Relaxed crystal structures

YCuO2 (Pnnm), relaxed in r2SCAN+U:
{"group": "Pnnm", "cell": {"a": 5.849, "b": 5.225, "c": 3.474}, "sites": [["Y", "2a", 0, 0, 0], ["Cu", "2d", 0.5, 0, 0], ["O", "4g", 0.3196, 0.2902, 0]]}

YCuO2 (P-6m2), relaxed in r2SCAN+U:
{"group": "P-6m2", "cell": {"a": 3.379, "c": 6.071}, "sites": [["Cu", "1a", 0, 0, 0], ["Y", "1d", "1/3", "2/3", 0.5], ["O", "2g", 0, 0, 0.3014]]}

YCu3O3 (Im-3), relaxed in r2SCAN+U:
{"group": "Im-3", "cell": {"a": 9.032}, "sites": [["Y", "8c", 0.25, 0.25, 0.25], ["Cu", "12d", 0.3097, 0, 0], ["Cu", "12e", 0.2191, 0, 0.5], ["O", "24g", 0, 0.2908, 0.2066]]}

YCu3O3 (Im-3), relaxed in r2SCANh:
{"group": "Im-3", "cell": {"a": 9.027}, "sites": [["Y", "8c", 0.25, 0.25, 0.25], ["Cu", "12d", 0.3026, 0, 0], ["Cu", "12e", 0.214, 0, 0.5], ["O", "24g", 0, 0.2929, 0.2044]]}

YCuO2 (R-3m), relaxed in r2SCAN+U:
{"group": "R-3m", "cell": {"a": 3.524, "c": 51.38}, "sites": [["Y", "3a", 0, 0, 0], ["Y", "6c", 0, 0, 0.1111], ["Cu", "3b", 0, 0, 0.5], ["Cu", "6c", 0, 0, 0.2778], ["O", "6c", 0, 0, 0.2423], ["O", "6c", 0, 0, 0.3133], ["O", "6c", 0, 0, 0.4645]]}
